Relaxed structures from a DFT study of gaseous Te(OH)(OiPr); name: hydroxo(isopropoxo)tellurium

They can include metastable forms and fragments. An ion may have rearranged or come apart. Learned potentials proposed many of the starting structures.

The neutral form of Te(OH)(OiPr) (3 C, 8 H, 2 O and 1 Te atoms, singlet), relaxed in ωB97X-D3(BJ):
14
pbc="F F F"
Te -1.018 -0.732 -2.374
O -2.123 0.864 -2.179
H -1.779 1.561 -2.751
C 1.628 -0.635 0.848
C 0.235 -0.52 0.247
C -0.595 0.588 0.881
O 0.412 -0.27 -1.163
H 2.197 -1.44 0.359
H 2.178 0.31 0.714
H 1.566 -0.853 1.926
H -0.296 -1.484 0.368
H -1.592 0.645 0.421
H -0.718 0.407 1.961
H -0.096 1.56 0.742

The cation of Te(OH)(OiPr) (3 C, 8 H, 2 O and 1 Te atoms, charge +1, doublet), relaxed in ωB97X-D3(BJ):
14
pbc="F F F"
Te -1.117 1.298 -1.49
O -1.023 0.939 -3.328
H -0.589 0.095 -3.552
C 1.52 -0.274 0.507
C 0.046 -0.61 0.404
C -0.841 0.146 1.376
O -0.395 -0.351 -0.988
H 2.101 -0.814 -0.254
H 1.691 0.809 0.39
H 1.896 -0.57 1.498
H -0.116 -1.694 0.499
H -1.906 -0.099 1.232
H -0.58 -0.116 2.412
H -0.687 1.24 1.295

The anion of Te(OH)(OiPr) (3 C, 8 H, 2 O and 1 Te atoms, charge -1, doublet), relaxed in ωB97X-D3(BJ):
14
pbc="F F F"
Te -0.873 0.545 -2.393
O -2.5 0.949 -3.716
H -3.25 0.457 -3.365
C 1.569 -1.027 0.793
C 0.334 -0.255 0.311
C -0.179 0.698 1.399
O 0.637 0.441 -0.856
H 1.911 -1.715 0.003
H 2.392 -0.324 1.009
H 1.358 -1.614 1.706
H -0.475 -1 0.12
H -1.078 1.221 1.034
H -0.435 0.165 2.333
H 0.59 1.459 1.622
